Relaxed point defects in TlPb15Te16 (Im-3m)

Each is one defect in a periodic cell, named by the atoms that it adds and removes. Nearby atoms may have rearranged, and its site needn't be the most stable one. Unless it was free, the lattice is the bulk crystal's, which may come from another functional.

One interstitial H atom (HPb15Te16Tl), relaxed in r2SCAN with the lattice free:
33
Lattice="6.5553 6.6051 -6.5548 6.5554 6.6044 6.5552 6.5547 -6.605 -6.5553" pbc="T T T"
Te 13.075 0.026 -9.754
Pb 13.075 3.165 -9.772
Te 9.79 0.034 -6.526
Pb 9.853 3.182 -6.526
Te 13.075 3.321 -6.526
H 6.52 4.781 -6.519
Pb 13.075 6.544 -6.524
Te 9.849 6.631 -6.526
Te 16.301 6.631 -6.526
Te 6.52 0.033 -3.255
Te 13.075 0.026 -3.301
Pb 13.075 3.165 -3.282
Pb 9.782 6.513 -3.266
Pb 16.368 6.513 -3.266
Pb 13.075 9.788 -3.305
Te 9.796 -3.276 -3.25
Pb 9.813 -0.092 -3.234
Pb 6.52 3.181 -3.194
Te 9.798 3.329 -3.248
Te 16.352 3.329 -3.248
Te 13.075 6.64 -3.241
Tl 13.075 0.314 0.027
Pb 3.275 3.165 0.029
Pb 9.765 3.165 0.029
Te 6.52 3.321 0.027
Te 13.075 3.403 0.029
Pb 13.075 6.386 0.031
Pb 6.52 6.544 0.028
Te 9.804 6.639 0.029
Te 13.075 9.685 0.028
Pb 9.742 9.787 0.029
Te 9.798 3.329 3.306
Pb 9.781 6.513 3.321
